Relaxed point defects in Ca3Mg2Cu2As4 (P-3m1)

Each is one defect in a periodic cell, named by the atoms that it adds and removes. Nearby atoms may have rearranged, and its site needn't be the most stable one. Unless it was free, the lattice is the bulk crystal's, which may come from another functional.

Mg in place of one As atom (As27Ca21Cu14Mg15, charge -2, atomic moments summing to 0.5 μB), relaxed in r2SCAN:
77
Lattice="8.4696 7.3349 0 -2.1174 11.0024 0 0 0 15.0691" pbc="T T T"
Ca 2.224 3.685 0.001
Ca 6.246 11.052 0.007
Ca 6.366 18.261 0.008
Mg 0.004 2.447 1.72
Cu 4.266 4.854 1.983
Cu 0.008 4.993 1.981
As 2.158 6.105 1.963
As 6.329 6.108 1.965
Cu 2.107 8.52 1.967
Cu 6.264 8.543 2.024
As 0.014 9.723 1.955
As 4.169 9.775 1.965
Cu 0.045 12.192 1.995
Cu 4.265 12.219 1.986
As 2.179 13.416 1.972
As 6.354 13.489 1.96
Cu 6.337 15.905 1.985
Ca 0.012 0.024 3.871
Ca 2.123 3.634 3.874
Ca 0 7.338 3.918
Ca 4.228 7.328 3.921
Ca 2.103 10.996 3.908
Ca 6.343 11.006 3.891
Ca 4.239 14.667 3.912
As 0 4.897 5.746
As 4.232 4.888 5.743
As 2.115 8.558 5.749
As 4.227 12.227 5.744
As 6.352 15.896 5.74
As 6.341 8.555 5.75
As 0.004 12.22 5.764
Mg -0.006 2.445 6.56
Mg 2.114 6.11 6.587
Mg 6.349 6.115 6.582
Mg -0.006 9.781 6.59
Mg 4.232 9.783 6.587
Mg 2.109 13.448 6.59
Mg 6.348 13.449 6.583
Mg 0.001 4.894 8.478
Mg 4.239 4.889 8.486
Mg 2.121 8.557 8.484
Mg 6.348 8.555 8.479
Mg 0.004 12.222 8.484
Mg 4.234 12.227 8.485
Mg 6.353 15.891 8.484
As -0.003 2.445 9.302
As 2.121 6.109 9.325
As 6.358 6.112 9.328
As -0.006 9.776 9.324
As 4.237 9.786 9.327
As 6.347 13.443 9.321
As 2.114 13.452 9.331
Ca -0.007 7.335 11.129
Ca 4.237 7.341 11.137
Ca 2.112 11.002 11.127
Ca 4.236 14.675 11.139
Ca -0.003 0.076 11.188
Ca 2.048 3.636 11.185
Ca 6.414 10.972 11.188
As -0.003 4.906 13.035
As 0.009 12.219 13.04
As 4.24 4.89 13.082
Cu 2.1 6.126 13.082
Cu 6.335 6.137 13.084
As 2.115 8.559 13.071
As 6.342 8.565 13.067
Cu -0.007 9.789 13.076
Cu 4.216 9.785 13.073
As 4.233 12.228 13.075
Cu 2.108 13.445 13.05
Cu 6.352 13.459 13.08
As 6.347 15.891 13.082
Cu -0.015 2.475 13.656
Ca -0.004 7.323 15.053
Ca 4.244 7.345 15.061
Ca 2.09 11.005 15.065
Ca 4.237 14.664 15.066

Mg in place of one Cu atom (As28Ca21Cu13Mg15, charge +1), relaxed in r2SCAN:
77
Lattice="8.4696 7.3349 0 -2.1174 11.0024 0 0 0 15.0691" pbc="T T T"
Ca 0.005 7.348 0.018
Ca 4.223 7.332 0.019
Ca 2.131 10.994 0.022
Ca 4.236 14.671 0.021
Ca 2.221 3.724 0.065
Ca 6.255 11.061 0.065
Ca 6.354 18.222 0.065
As 0.007 2.444 1.853
Cu 0.018 4.876 1.97
Cu 4.261 4.884 2.027
As 2.125 6.116 1.979
As 6.356 6.111 1.98
Cu 2.135 8.547 2.002
Cu 6.372 8.55 1.97
As 0.009 9.775 1.976
As 4.236 9.778 1.977
Cu 0.014 12.212 1.974
Cu 4.243 12.219 2.028
As 2.124 13.445 1.98
As 6.359 13.447 1.979
Cu 6.37 15.871 2.027
Ca 0.007 0.007 3.935
Ca 2.116 3.661 3.934
Ca 0.014 7.321 3.942
Ca 4.251 7.342 3.942
Ca 2.113 11 3.944
Ca 6.37 10.993 3.935
Ca 4.243 14.668 3.948
As 0.003 4.875 5.749
As 4.236 4.891 5.722
As 2.121 8.556 5.727
As 4.237 12.222 5.722
As 6.357 15.892 5.722
As 6.368 8.564 5.751
As -0.009 12.231 5.75
Mg 0.001 2.446 6.606
Mg 2.116 6.11 6.572
Mg 6.354 6.115 6.57
Mg 0 9.781 6.572
Mg 4.237 9.779 6.572
Mg 2.115 13.448 6.57
Mg 6.354 13.445 6.57
Mg 4.246 4.891 8.444
Mg 4.235 12.229 8.444
Mg 6.354 15.885 8.444
Mg 0.005 4.882 8.495
Mg 2.12 8.556 8.451
Mg 6.363 8.561 8.496
Mg -0.002 12.229 8.495
As 2.127 6.119 9.309
As 6.351 6.104 9.309
As 0.002 9.771 9.308
As 4.226 9.783 9.308
As 2.128 13.449 9.31
As 6.348 13.454 9.31
As 0.002 2.446 9.425
Ca 2.22 3.729 11.069
Ca 0.003 7.343 11.114
Ca 4.223 7.34 11.113
Ca 2.118 10.996 11.111
Ca 6.246 11.066 11.068
Ca 4.231 14.672 11.116
Ca 6.348 18.22 11.068
Mg -0.007 2.449 13.074
As 4.244 4.888 13.1
As -0.004 4.966 13.104
Cu 2.132 6.135 13.087
Cu 6.338 6.104 13.087
As 6.282 8.529 13.103
As 2.116 8.556 13.101
Cu -0.008 9.755 13.087
Cu 4.194 9.807 13.087
As 0.062 12.19 13.102
As 4.232 12.23 13.099
Cu 2.13 13.469 13.087
Cu 6.319 13.475 13.087
As 6.346 15.891 13.1

Cu in place of one As atom (As27Ca21Cu15Mg14, charge -2), loosely relaxed in r2SCAN:
77
Lattice="8.4696 7.3349 0 -2.1174 11.0024 0 0 0 15.0691" pbc="T T T"
Ca -0.013 7.342 0.004
Ca 4.247 7.346 0.048
Ca 2.099 11.005 0.039
Ca 4.244 14.669 0.036
Ca 2.109 3.649 0.082
Ca 6.383 10.984 0.104
Ca -0.004 0.114 0.163
Cu 0.014 4.855 1.789
Cu 0.008 2.437 1.922
As 6.31 6.098 1.944
As 0.016 9.723 1.924
As 4.189 9.786 1.943
Cu 4.248 4.842 1.974
As 2.155 6.124 1.983
Cu 2.129 8.531 1.979
Cu -0.021 12.228 1.976
Cu 4.272 12.22 1.978
As 2.165 13.411 1.986
As 6.358 13.493 1.954
Cu 6.332 15.908 1.98
Cu 6.362 8.573 2.088
Ca 2.046 3.609 3.747
Ca 0.001 0.039 3.814
Ca 6.397 10.979 3.784
Ca 0.004 7.306 3.85
Ca 4.235 7.32 3.892
Ca 2.105 11.002 3.875
Ca 4.245 14.665 3.881
As 0 4.866 5.705
As 4.236 4.882 5.715
As 2.109 8.55 5.733
As 6.344 8.556 5.742
As -0.008 12.224 5.732
As 4.229 12.213 5.72
As 6.356 15.883 5.723
Mg 2.116 6.093 6.542
Mg 2.108 13.449 6.545
Mg 6.348 13.432 6.545
Mg -0.012 2.433 6.564
Mg 6.354 6.111 6.553
Mg -0.011 9.779 6.556
Mg 4.232 9.778 6.559
Mg 0.002 4.881 8.462
Mg 4.241 4.89 8.455
Mg 2.118 8.554 8.462
Mg 6.343 8.553 8.466
Mg 0.004 12.226 8.465
Mg 4.232 12.223 8.458
Mg 6.352 15.888 8.457
As -0.004 2.44 9.32
As 2.119 6.11 9.304
As 6.354 6.111 9.325
As -0.003 9.781 9.316
As 4.229 9.782 9.33
As 6.35 13.443 9.302
As 2.119 13.452 9.317
Ca -0.008 7.35 11.143
Ca -0.001 0.007 11.171
Ca 2.107 3.676 11.154
Ca 4.234 7.338 11.159
Ca 2.108 11.01 11.157
Ca 6.357 11.018 11.158
Ca 4.235 14.684 11.156
As 0 4.919 13.03
As 4.238 4.903 13.092
Cu 2.106 6.131 13.102
Cu 6.351 6.143 13.142
As 2.116 8.568 13.091
As 6.362 8.575 13.132
Cu -0.029 9.809 13.14
Cu 4.224 9.799 13.112
As 0 12.238 13.09
As 4.233 12.234 13.092
Cu 2.107 13.468 13.101
Cu 6.339 13.461 13.105
As 6.348 15.904 13.098
Cu 0 2.491 13.167

Cu in place of one As atom (As27Ca21Cu15Mg14, charge -4), relaxed in r2SCAN:
77
Lattice="8.4696 7.3349 0 -2.1174 11.0024 0 0 0 15.0691" pbc="T T T"
As 0.003 2.443 1.946
Cu 0.013 4.887 1.982
Cu 4.242 4.869 1.972
As 2.13 6.11 1.972
As 6.349 6.102 1.976
Cu 2.134 8.547 1.984
Cu 6.364 8.541 1.958
As -0.002 9.771 1.972
As 4.235 9.78 1.981
Cu 0.022 12.21 1.985
Cu 4.265 12.208 1.962
As 2.133 13.448 1.976
As 6.35 13.454 1.982
Cu 6.361 15.891 1.977
Ca 0.003 0.02 3.957
Ca 2.102 3.653 3.957
Ca 0.006 7.33 3.961
Ca 4.251 7.327 3.964
Ca 2.13 11 3.956
Ca 6.382 10.987 3.959
Ca 4.24 14.663 3.975
As -0.001 4.863 5.685
As 2.123 8.547 5.749
As 6.37 8.567 5.694
As -0.007 12.222 5.665
As 4.228 4.866 5.764
As 4.259 12.221 5.766
As 6.346 15.912 5.763
Mg 2.063 6.074 6.629
Mg 6.319 6.173 6.636
Mg 4.278 9.746 6.629
Mg 0.007 9.836 6.626
Mg 2.072 13.383 6.635
Mg 6.42 13.445 6.63
Mg 0.015 2.432 6.846
Mg 4.213 4.836 8.502
Mg 2.123 8.546 8.482
Mg 4.286 12.225 8.5
Mg 6.328 15.94 8.501
Mg -0.001 4.681 8.663
Mg 6.514 8.672 8.67
Mg -0.168 12.307 8.687
As 2.137 6.133 9.314
As 6.287 6.096 9.324
As 0.023 9.733 9.319
As 4.184 9.788 9.326
As 2.165 13.394 9.324
As 6.363 13.516 9.32
Cu -0.002 2.437 9.682
Ca 2.135 3.662 11.066
Ca -0.003 7.316 11.1
Ca 4.248 7.344 11.101
Ca 8.452 7.328 11.071
Ca 2.095 11.005 11.102
Ca 6.333 11.018 11.051
Ca 4.236 14.672 11.096
Cu -0.01 2.462 12.484
As 4.237 4.883 13.102
Cu 2.102 6.12 13.076
Cu 6.334 6.135 13.077
As 2.117 8.556 13.105
Cu -0.008 9.786 13.08
Cu 4.223 9.784 13.08
As 4.241 12.221 13.121
Cu 2.105 13.443 13.084
Cu 6.356 13.454 13.08
As 6.35 15.894 13.111
As 0.004 4.904 13.182
As 6.337 8.559 13.18
As 0.013 12.211 13.171
Ca 0.01 0.06 15.005
Ca 2.064 3.629 15.006
Ca 6.42 10.964 14.998
Ca 0.003 7.339 15.063
Ca 4.233 7.329 15.059
Ca 2.125 11.002 15.06
Ca 4.238 14.672 15.05

Cu in place of one As atom (As27Ca21Cu15Mg14, charge -3, atomic moments summing to 0.3 μB), relaxed in r2SCAN:
77
Lattice="8.4696 7.3349 0 -2.1174 11.0024 0 0 0 15.0691" pbc="T T T"
Ca 0.003 7.333 -0.001
Ca 2.123 11.002 -0.001
As 0.006 2.441 1.952
Cu 0.017 4.881 1.975
Cu 4.248 4.87 1.978
As 2.131 6.107 1.97
As 6.354 6.103 1.976
Cu 2.138 8.542 1.986
Cu 6.369 8.54 1.97
As 0.003 9.769 1.97
As 4.242 9.778 1.977
Cu 0.025 12.208 1.984
Cu 4.266 12.206 1.975
As 2.134 13.448 1.973
As 6.354 13.449 1.978
Cu 6.365 15.888 1.978
Ca 0.011 0.018 3.949
Ca 2.11 3.651 3.946
Ca 2.132 10.998 3.944
Ca 0.003 7.325 3.951
Ca 4.251 7.326 3.956
Ca 6.38 10.985 3.952
Ca 4.24 14.665 3.966
As -0.008 4.862 5.705
As 2.119 8.537 5.745
As 6.373 8.574 5.711
As 0.01 12.221 5.67
As 4.232 4.878 5.761
As 4.255 12.218 5.759
As 6.349 15.911 5.759
Mg 2.062 6.065 6.623
Mg 6.331 6.176 6.626
Mg 4.258 9.749 6.62
Mg 0.013 9.827 6.621
Mg 2.087 13.402 6.627
Mg 6.398 13.45 6.625
Mg 0.04 2.422 6.783
Mg 4.235 4.872 8.497
Mg 2.11 8.511 8.482
Mg 4.27 12.217 8.495
Mg 6.332 15.936 8.496
Mg -0.076 4.669 8.625
Mg 6.503 8.739 8.62
Mg -0.139 12.294 8.677
As 2.1 6.081 9.318
As 6.32 6.155 9.321
As 0.026 9.731 9.317
As 4.181 9.767 9.327
As 2.17 13.43 9.325
As 6.341 13.51 9.328
Cu 0.017 2.435 9.706
Ca 2.149 3.656 11.089
Ca -0.006 7.312 11.115
Ca 4.238 7.343 11.122
Ca -2.109 10.98 11.093
Ca 2.089 11.004 11.119
Ca 6.299 11.036 11.091
Ca 4.234 14.685 11.117
Cu -0.023 2.463 12.459
As 4.237 4.884 13.108
Cu 2.099 6.119 13.081
Cu 6.334 6.135 13.083
As 2.116 8.555 13.108
Cu -0.007 9.785 13.088
Cu 4.219 9.785 13.087
As 4.239 12.226 13.121
Cu 2.106 13.443 13.09
Cu 6.354 13.458 13.088
As 6.349 15.895 13.116
As 0.001 4.9 13.175
As 6.337 8.556 13.167
As 0.011 12.211 13.17
Ca 0.009 0.062 15.012
Ca 2.064 3.627 15.01
Ca 6.422 10.962 15.006
Ca 4.238 7.328 15.064
Ca 4.239 14.67 15.06

Cu in place of one Mg atom (As28Ca21Cu15Mg13, charge -1), relaxed in r2SCAN:
77
Lattice="8.4696 7.3349 0 -2.1174 11.0024 0 0 0 15.0691" pbc="T T T"
Ca 0.001 7.333 0.01
Ca 4.233 7.336 0.01
Ca 2.116 11 0.01
Ca 4.233 14.669 0.01
As 0.003 2.443 1.949
Cu 0.013 4.875 1.987
Cu 4.247 4.877 1.993
As 2.122 6.109 1.973
As 6.358 6.109 1.971
Cu 2.134 8.545 2
Cu 6.371 8.546 1.986
As 0.003 9.775 1.973
As 4.239 9.778 1.973
Cu 0.013 12.212 1.987
Cu 4.254 12.207 1.993
As 2.121 13.446 1.975
As 6.353 13.444 1.973
Cu 6.37 15.882 1.994
Ca 4.24 14.666 3.95
Ca 0.008 0.022 3.968
Ca 2.098 3.653 3.968
Ca 0.005 7.308 3.952
Ca 4.262 7.34 3.951
Ca 2.104 11.009 3.952
Ca 6.379 10.982 3.967
As -0.003 4.833 5.744
As 4.235 4.898 5.742
As 2.119 8.557 5.736
As 6.404 8.58 5.742
As 4.225 12.222 5.741
As -0.047 12.25 5.742
As 6.359 15.884 5.742
Cu -0.003 2.45 6.189
Mg 2.088 6.101 6.587
Mg 6.356 6.135 6.588
Mg 0.001 9.807 6.587
Mg 4.256 9.762 6.585
Mg 2.088 13.44 6.587
Mg 6.366 13.428 6.588
Mg 0 4.7 8.427
Mg 6.518 8.649 8.425
Mg -0.163 12.318 8.426
Mg 4.244 4.902 8.477
Mg 2.119 8.557 8.476
Mg 4.218 12.224 8.477
Mg 6.361 15.877 8.477
As 2.091 6.095 9.307
As 6.367 6.138 9.308
As -0.005 9.807 9.308
As 4.26 9.766 9.307
As 2.083 13.448 9.31
As 6.364 13.42 9.309
As -0.003 2.445 9.642
Ca -0.009 7.316 11.106
Ca 4.246 7.347 11.107
Ca 2.093 11.014 11.106
Ca 4.227 14.672 11.114
Ca 2.144 3.694 11.158
Ca 6.306 11.023 11.155
Ca 6.347 18.297 11.157
Cu -0.017 2.456 12.97
As -0.003 4.905 13.14
As 4.235 4.892 13.106
Cu 2.103 6.132 13.089
Cu 6.333 6.122 13.097
As 2.113 8.558 13.09
As 6.333 8.552 13.138
Cu -0.012 9.781 13.09
Cu 4.209 9.791 13.091
As 0.008 12.215 13.137
As 4.226 12.229 13.108
Cu 2.103 13.457 13.096
Cu 6.336 13.46 13.095
As 6.346 15.887 13.108
Ca 0.002 0.018 15.066
Ca 2.099 3.657 15.066
Ca 6.37 10.991 15.066

One interstitial Cu atom (As64Ca48Cu33Mg32, charge +1), relaxed in r2SCAN:
177
Lattice="0 0 15.0691 16.9393 0 0 8.4696 14.6698 0" pbc="T T T"
Cu 2.13 1.223 1.92
Cu 14.814 1.225 1.92
As 16.939 2.455 1.926
As 16.94 9.778 1.946
Cu 8.474 12.212 1.921
As 10.599 13.439 1.924
As 23.281 13.44 1.924
Cu 6.356 1.22 1.974
Cu 10.589 1.22 1.975
As 4.232 2.442 1.968
As 8.47 2.444 1.959
As 12.707 2.442 1.967
Cu 4.238 4.888 1.975
Cu 8.472 4.888 1.982
Cu 12.706 4.887 1.975
Cu 16.941 4.898 1.953
As 6.352 6.112 1.959
As 10.587 6.112 1.959
As 14.82 6.112 1.954
As 19.057 6.112 1.953
Cu 6.355 8.555 1.975
Cu 10.59 8.554 1.975
Cu 14.825 8.554 1.967
Cu 19.061 8.554 1.967
As 8.47 9.782 1.967
As 12.706 9.776 1.954
As 21.173 9.777 1.953
Cu 12.72 12.215 1.953
Cu 16.943 12.222 1.966
Cu 21.167 12.217 1.954
As 14.825 13.446 1.953
As 19.055 13.446 1.954
Ca 0.001 0.001 3.684
Ca 8.47 -0.001 3.918
Ca 6.35 3.665 3.921
Ca 10.592 3.665 3.921
Ca 14.833 3.683 3.897
Ca 19.045 3.684 3.897
Ca 4.234 7.336 3.918
Ca 8.471 7.341 3.921
Ca 12.705 7.335 3.918
Ca 16.941 7.358 3.907
Ca 10.609 11.004 3.898
Ca 14.844 10.99 3.907
Ca 19.038 10.99 3.907
Ca 23.272 11.005 3.897
Ca 12.714 14.65 3.897
Ca 21.168 14.651 3.897
As 6.332 1.225 5.729
As 10.609 1.224 5.73
As 4.228 4.871 5.729
As 8.471 4.89 5.724
As 12.713 4.872 5.729
As 16.94 4.946 5.713
As 6.366 8.575 5.73
As 10.576 8.574 5.729
As 14.823 8.556 5.727
As 19.057 8.557 5.728
As 12.757 12.196 5.713
As 16.941 12.223 5.728
As 21.125 12.195 5.714
As 2.06 1.187 5.753
As 14.881 1.186 5.754
As 8.47 12.294 5.752
Cu 8.473 14.667 6.463
Mg 4.221 2.437 6.611
Mg 8.47 2.444 6.573
Mg 12.719 2.438 6.611
Mg 16.938 2.597 6.625
Mg 6.353 6.113 6.573
Mg 10.59 6.114 6.573
Mg 14.807 6.122 6.584
Mg 19.073 6.122 6.584
Mg 8.472 9.797 6.611
Mg 12.707 9.761 6.584
Mg 16.94 9.779 6.579
Mg 21.174 9.76 6.584
Mg 10.722 13.37 6.625
Mg 23.159 13.37 6.625
Mg 14.841 13.456 6.584
Mg 19.041 13.456 6.585
Mg 2.1 1.214 8.514
Mg 6.35 1.226 8.478
Mg 10.584 1.226 8.479
Mg 14.835 1.214 8.514
Mg 4.236 4.889 8.478
Mg 8.469 4.891 8.467
Mg 12.7 4.889 8.478
Mg 16.938 4.943 8.503
Mg 6.353 8.557 8.479
Mg 10.584 8.558 8.478
Mg 14.824 8.56 8.477
Mg 19.051 8.56 8.477
Mg 8.469 12.245 8.514
Mg 12.75 12.2 8.503
Mg 16.938 12.22 8.477
Mg 21.127 12.199 8.503
As 4.227 2.443 9.326
As 8.467 2.448 9.316
As 12.708 2.442 9.326
As 16.937 2.474 9.339
As 6.352 6.113 9.317
As 10.585 6.114 9.316
As 14.811 6.12 9.329
As 19.065 6.12 9.328
As 8.468 9.789 9.326
As 12.705 9.77 9.328
As 16.938 9.78 9.324
As 21.171 9.769 9.329
As 10.611 13.434 9.338
As 23.265 13.434 9.339
As 14.833 13.453 9.329
As 19.045 13.453 9.329
Ca 4.246 0.001 11.142
Ca 8.469 0.005 11.136
Ca 12.691 0 11.142
Ca 6.354 3.67 11.132
Ca 10.583 3.671 11.131
Ca 14.814 3.679 11.142
Ca 19.061 3.678 11.142
Ca 4.237 7.334 11.136
Ca 8.469 7.332 11.132
Ca 12.7 7.334 11.136
Ca 16.938 7.341 11.14
Ca 10.593 10.993 11.142
Ca 14.827 11 11.14
Ca 19.052 11 11.14
Ca 23.285 10.993 11.142
Ca -0.001 0 11.153
As 2.12 1.226 13.093
As 6.355 1.226 13.099
As 10.585 1.227 13.099
As 14.819 1.226 13.092
Cu 4.236 2.449 13.08
Cu 8.467 2.45 13.083
Cu 12.698 2.45 13.08
Cu 16.936 2.452 13.079
As 4.238 4.892 13.098
As 8.47 4.892 13.097
As 12.701 4.892 13.098
As 16.939 4.895 13.099
Cu 6.352 6.114 13.083
Cu 10.583 6.115 13.083
Cu 14.818 6.118 13.082
Cu 19.055 6.117 13.082
As 6.354 8.556 13.098
As 10.587 8.557 13.099
As 14.822 8.559 13.099
As 19.058 8.559 13.1
Cu 8.468 9.779 13.08
Cu 12.705 9.78 13.081
Cu 16.938 9.782 13.082
Cu 21.171 9.781 13.082
As 8.47 12.224 13.093
As 12.708 12.225 13.099
As 16.94 12.227 13.1
As 21.171 12.225 13.099
Cu 10.589 13.448 13.079
Cu 14.823 13.449 13.082
Cu 23.285 13.448 13.079
Cu 19.051 13.45 13.082
Ca 0 0 15.012
Ca 4.249 -0.001 15.047
Ca 12.69 0 15.047
Ca 2.124 3.679 15.047
Ca 14.814 3.679 15.047
Ca 6.346 10.991 15.047
Ca 10.595 10.99 15.047
Ca 8.47 0.002 15.06
Ca 6.356 3.67 15.064
Ca 10.583 3.67 15.064
Ca 4.237 7.334 15.06
Ca 8.47 7.331 15.063
Ca 12.703 7.334 15.06
Ca 16.94 7.339 15.055
Ca 14.826 11 15.055
Ca 19.054 11 15.055

One Cu vacancy (As64Ca48Cu31Mg32, charge -1), relaxed in r2SCAN:
175
Lattice="0 0 15.0691 16.9393 0 0 8.4696 14.6698 0" pbc="T T T"
Cu 14.826 1.219 1.949
Cu 4.231 4.883 1.943
Cu 12.719 4.881 1.94
Cu 8.471 12.229 1.943
Cu 2.12 1.219 1.95
Cu 6.352 1.22 1.977
Cu 10.593 1.22 1.976
As 4.233 2.444 1.956
As 8.471 2.443 1.961
As 12.708 2.444 1.956
As 16.941 2.442 1.954
Cu 8.474 4.887 1.976
Cu 16.944 4.885 1.951
As 6.352 6.109 1.955
As 10.591 6.109 1.955
As 14.824 6.107 1.957
As 19.058 6.107 1.957
Cu 6.355 8.554 1.976
Cu 10.59 8.554 1.976
Cu 14.826 8.552 1.977
Cu 19.06 8.552 1.977
As 8.47 9.778 1.955
As 12.705 9.777 1.962
As 16.94 9.778 1.961
As 21.176 9.777 1.962
Cu 12.705 12.223 1.978
Cu 16.941 12.222 1.981
Cu 21.178 12.223 1.977
As 10.585 13.445 1.956
As 14.822 13.445 1.961
As 19.057 13.444 1.961
As 23.294 13.445 1.956
Ca 4.23 0.002 3.915
Ca 8.472 0 3.92
Ca 12.712 0.002 3.915
Ca 2.122 3.666 3.908
Ca 6.346 3.667 3.916
Ca 10.599 3.668 3.915
Ca 14.823 3.667 3.908
Ca 4.234 7.325 3.917
Ca 8.472 7.333 3.918
Ca 12.71 7.326 3.916
Ca 16.941 7.326 3.916
Ca 6.358 11.007 3.916
Ca 10.583 11.008 3.917
Ca 14.822 11 3.921
Ca 19.059 11 3.921
Ca 8.471 14.666 3.908
As 2.118 1.221 5.735
As 6.354 1.222 5.733
As 10.592 1.222 5.732
As 14.825 1.222 5.736
As 4.236 4.885 5.737
As 8.473 4.889 5.73
As 12.71 4.888 5.737
As 16.942 4.886 5.736
As 6.355 8.554 5.73
As 10.588 8.556 5.73
As 14.824 8.555 5.732
As 19.059 8.553 5.732
As 8.47 12.225 5.737
As 12.704 12.224 5.732
As 16.941 12.224 5.733
As 21.177 12.224 5.733
Mg 4.235 2.442 6.589
Mg 8.473 2.443 6.58
Mg 12.71 2.445 6.588
Mg 16.942 2.443 6.586
Mg 6.353 6.108 6.582
Mg 10.594 6.11 6.582
Mg 14.827 6.11 6.589
Mg 19.059 6.108 6.589
Mg 8.471 9.782 6.582
Mg 12.707 9.779 6.58
Mg 16.942 9.777 6.582
Mg 21.175 9.778 6.58
Mg 10.587 13.447 6.589
Mg 14.823 13.446 6.583
Mg 19.06 13.447 6.583
Mg 23.294 13.448 6.589
Mg 2.118 1.221 8.491
Mg 6.346 1.222 8.484
Mg 10.592 1.224 8.483
Mg 14.82 1.221 8.491
Mg 4.226 4.883 8.493
Mg 8.47 4.888 8.479
Mg 12.714 4.886 8.493
Mg 16.94 4.891 8.491
Mg 6.35 8.557 8.479
Mg 10.587 8.559 8.479
Mg 14.823 8.553 8.483
Mg 19.054 8.552 8.482
Mg 8.467 12.234 8.493
Mg 12.7 12.229 8.483
Mg 16.938 12.225 8.48
Mg 21.175 12.229 8.484
As 4.23 2.445 9.332
As 8.47 2.444 9.321
As 12.709 2.447 9.332
As 16.939 2.444 9.325
As 6.352 6.111 9.323
As 10.587 6.114 9.323
As 14.824 6.109 9.332
As 19.055 6.109 9.331
As 8.468 9.78 9.323
As 12.704 9.781 9.321
As 16.939 9.781 9.323
As 21.173 9.78 9.321
As 14.823 13.446 9.323
As 19.054 13.448 9.323
As 10.583 13.45 9.332
As 23.292 13.45 9.332
Ca 8.469 0 11.134
Ca 6.348 3.664 11.137
Ca 10.591 3.666 11.137
Ca 4.231 7.331 11.137
Ca 8.47 7.334 11.135
Ca 12.709 7.333 11.137
Ca 10.585 11.006 11.136
Ca 14.822 11.003 11.132
Ca 19.057 11.003 11.132
Ca 23.292 11.007 11.137
Ca 4.234 0.002 11.15
Ca 12.707 0.001 11.151
Ca 16.937 0.07 11.21
Ca 14.888 3.631 11.213
Ca 18.991 3.63 11.213
Ca 16.941 7.332 11.152
As 2.164 1.193 13.101
As 6.372 1.225 13.099
As 10.568 1.224 13.099
As 14.781 1.195 13.1
Cu 4.251 2.439 13.082
Cu 8.469 2.448 13.081
Cu 12.687 2.44 13.082
As 4.235 4.892 13.103
As 8.471 4.891 13.1
As 12.705 4.891 13.103
As 16.939 4.954 13.101
Cu 6.351 6.113 13.083
Cu 10.587 6.113 13.083
Cu 14.818 6.138 13.083
Cu 19.058 6.134 13.082
As 6.353 8.558 13.1
As 10.589 8.558 13.1
As 14.81 8.577 13.099
As 19.071 8.577 13.099
Cu 8.468 9.782 13.083
Cu 12.702 9.781 13.081
Cu 16.938 9.781 13.082
Cu 21.176 9.781 13.081
As 8.472 12.225 13.102
As 12.714 12.208 13.099
As 16.94 12.226 13.101
As 21.167 12.208 13.099
Cu 10.603 13.435 13.082
Cu 14.822 13.448 13.083
Cu 19.055 13.448 13.083
Cu 23.27 13.437 13.082
Ca 4.234 0 15.045
Ca 12.706 0.001 15.045
Ca 16.939 0.067 14.992
Ca 14.889 3.631 14.989
Ca 18.994 3.63 14.989
Ca 16.942 7.334 15.045
Ca 8.47 0.001 15.062
Ca 6.351 3.661 15.059
Ca 10.592 3.662 15.058
Ca 8.471 7.334 15.062
Ca 12.711 7.335 15.059
Ca 21.17 7.333 15.059
Ca 10.59 11.006 15.059
Ca 14.822 11.002 15.064
Ca 19.058 11.001 15.063
Ca 23.289 11.006 15.058
